Relaxed surfaces of CsCe24O48 (C2/m)

Miller indices refer to the conventional cell with roughly a = 6.6 Å, b = 11.4 Å, c = 28.8 Å, beta = 94.4°. A slab's termination, or an adsorbate's site, needn't be the most stable one. Unless it was free, the lattice is the bulk crystal's, which may come from another functional.

A (001) slab (24 Ce, 1 Cs and 48 O atoms, net moment 0.9 μB), relaxed in r2SCAN with the first 49 atoms held:
73
Lattice="6.5844 0 0 3.2923 5.7022 0 0 0 42.9876" pbc="T T F"
O 3.293 5.701 12.463
O 5.482 1.909 13.987
O 2.19 3.791 13.987
O 5.498 5.701 13.987
Ce 3.293 1.9 14.816
Ce 6.585 3.8 14.816
Ce 3.293 5.701 14.817
O 1.097 1.897 15.605
O 4.389 3.803 15.605
O 7.686 5.701 15.605
O 3.293 1.899 17.191
O 6.585 3.8 17.191
O 3.293 5.701 17.197
Ce 1.098 1.899 17.998
Ce 4.39 3.8 17.998
Ce 7.683 5.701 17.998
O 5.487 1.9 18.794
O 2.195 3.799 18.794
O 5.489 5.701 18.794
O 1.098 1.899 20.378
O 4.39 3.801 20.378
O 7.683 5.701 20.378
Ce 5.488 1.899 21.179
Ce 2.196 3.8 21.179
Ce 5.488 5.701 21.179
O 3.293 1.899 21.978
O 6.585 3.8 21.978
O 3.293 5.701 21.978
O 5.488 1.899 23.562
O 2.196 3.8 23.562
O 5.488 5.701 23.562
Ce 3.293 1.899 24.361
Ce 6.585 3.8 24.361
Ce 3.293 5.701 24.361
O 1.098 1.899 25.162
O 4.391 3.8 25.162
O 7.683 5.701 25.162
O 3.292 1.899 26.746
O 6.586 3.801 26.746
O 3.294 5.7 26.746
Ce 1.098 1.899 27.542
Ce 4.391 3.8 27.542
Ce 7.683 5.701 27.542
O 5.488 1.899 28.343
O 2.196 3.8 28.349
O 5.488 5.701 28.349
O 4.392 0.001 29.935
O 7.68 1.899 29.935
O 4.392 3.797 29.935
Cs 3.293 5.701 8.53
O 1.037 1.794 10.632
O 4.33 3.905 10.631
O 7.804 5.701 10.632
Ce 5.49 1.895 11.659
Ce 2.198 3.804 11.659
Ce 5.483 5.701 11.659
O 3.293 1.9 12.379
O 6.585 3.8 12.379
Ce 5.488 1.899 30.733
Ce 2.196 3.8 30.732
Ce 5.488 5.701 30.732
O 3.293 1.899 31.543
O 6.586 3.8 31.543
O 3.293 5.7 31.543
O 5.488 1.899 33.087
O 2.196 3.8 33.083
O 5.488 5.701 33.083
Ce 3.291 1.899 33.888
Ce 6.586 3.802 33.888
Ce 3.294 5.699 33.888
O 1.103 1.899 34.671
O 4.388 3.804 34.671
O 7.68 5.697 34.671

A (001) slab (48 Ce, 2 Cs and 96 O atoms, net moment 1.2 μB), relaxed in r2SCAN:
146
Lattice="6.5844 0 0 -0.0003 11.4043 0 0 0 45.54" pbc="T T F"
Cs 0.036 0.001 8.489
O 5.553 1.767 10.676
O 5.553 9.635 10.676
O 2.084 11.403 10.688
O 2.184 3.786 10.812
O 5.486 5.7 10.802
O 2.184 7.615 10.812
Ce 4.374 3.815 11.631
Ce 1.083 5.701 11.634
Ce 4.374 7.586 11.631
Ce 1.108 1.906 11.687
Ce 1.108 9.495 11.687
Ce 4.414 11.403 11.682
O 3.319 1.871 12.404
O 6.556 3.769 12.41
O 3.285 5.7 12.411
O 6.556 7.633 12.41
O 3.319 9.53 12.403
O 0.005 11.403 12.49
O 1.119 1.913 13.993
O 4.375 3.8 13.974
O 1.08 5.701 13.954
O 4.375 7.601 13.974
O 1.118 9.488 13.992
O 4.388 11.403 14.007
Ce 3.298 1.904 14.824
Ce 6.577 3.804 14.811
Ce 3.285 5.701 14.804
Ce 6.577 7.597 14.811
Ce 3.298 9.497 14.824
Ce 0.005 11.403 14.833
O 5.493 1.906 15.598
O 2.189 3.812 15.6
O 5.484 5.701 15.591
O 2.189 7.589 15.6
O 5.493 9.495 15.598
O 2.194 11.403 15.607
O 3.294 1.903 17.185
O 6.581 3.803 17.187
O 3.294 5.701 17.189
O 6.58 7.598 17.187
O 3.294 9.498 17.185
O 6.581 11.403 17.193
Ce 5.487 1.903 18.001
Ce 2.193 3.804 17.996
Ce 5.484 5.701 17.997
Ce 2.193 7.598 17.996
Ce 5.487 9.498 18.002
Ce 2.196 11.403 18
O 1.098 1.901 18.789
O 4.388 3.8 18.792
O 1.096 5.701 18.79
O 4.388 7.602 18.793
O 1.098 9.501 18.789
O 4.387 11.403 18.791
O 5.487 1.899 20.375
O 2.193 3.801 20.376
O 5.486 5.701 20.376
O 2.193 7.601 20.376
O 5.487 9.502 20.375
O 2.193 11.403 20.375
Ce 1.097 1.9 21.179
Ce 4.388 3.801 21.18
Ce 1.096 5.701 21.18
Ce 4.388 7.601 21.18
Ce 1.097 9.502 21.179
Ce 4.389 11.403 21.179
O 3.292 1.899 21.977
O 6.583 3.8 21.978
O 3.291 5.701 21.978
O 6.583 7.602 21.978
O 3.291 9.502 21.977
O -0.001 11.403 21.977
O 1.097 1.899 23.562
O 4.389 3.8 23.562
O 1.096 5.701 23.563
O 4.388 7.602 23.563
O 1.096 9.502 23.563
O 4.389 11.403 23.562
Ce 0 -0.001 24.36
Ce 3.292 1.899 24.361
Ce -0.001 3.799 24.36
Ce 3.291 5.7 24.361
Ce 6.583 7.602 24.361
Ce 3.291 9.503 24.361
O 2.195 -0.001 25.164
O 5.486 1.899 25.164
O 2.194 3.799 25.164
O 5.485 5.701 25.165
O 2.194 7.602 25.165
O 5.485 9.502 25.165
O 3.291 1.899 26.75
O 0 3.8 26.748
O 0.001 7.602 26.749
O 0 11.403 26.747
O 3.29 5.699 26.751
O 3.29 9.504 26.751
Ce 2.195 0.002 27.544
Ce 5.488 1.899 27.543
Ce 2.195 3.796 27.544
Ce 5.485 5.697 27.539
Ce 2.192 7.602 27.54
Ce 5.485 9.506 27.539
O 4.391 7.602 28.348
O 4.392 0.002 28.353
O 1.094 1.899 28.351
O 4.392 3.797 28.353
O 1.093 5.697 28.355
O 1.093 9.506 28.355
O 2.199 0.011 29.94
O 5.489 1.899 29.949
O 2.199 3.788 29.94
O 5.479 5.694 29.942
O 2.194 7.602 29.933
O 5.479 9.509 29.942
Ce 4.395 0.003 30.729
Ce 1.102 1.899 30.736
Ce 4.395 3.796 30.729
Ce 1.09 5.696 30.716
Ce 4.382 7.602 30.707
Ce 1.09 9.507 30.716
O 3.269 5.687 31.547
O 0 7.602 31.533
O 3.269 9.516 31.548
O 0.013 -0.001 31.566
O 3.308 1.899 31.586
O 0.012 3.8 31.566
O 1.103 1.9 33.129
O 4.416 3.831 33.13
O 1.068 5.729 33.137
O 4.382 7.602 33.05
O 1.068 9.475 33.137
O 4.416 11.372 33.13
Ce 0.014 0.014 33.909
Ce 3.305 1.9 33.906
Ce 0.013 3.785 33.909
Ce 3.28 5.694 33.853
Ce 6.558 7.602 33.858
Ce 3.28 9.509 33.853
O 5.486 1.9 34.738
O 2.204 3.814 34.728
O 2.204 11.39 34.728
O 5.419 5.833 34.864
O 2.304 7.601 34.852
O 5.419 9.37 34.864
Cs 4.352 7.6 37.051
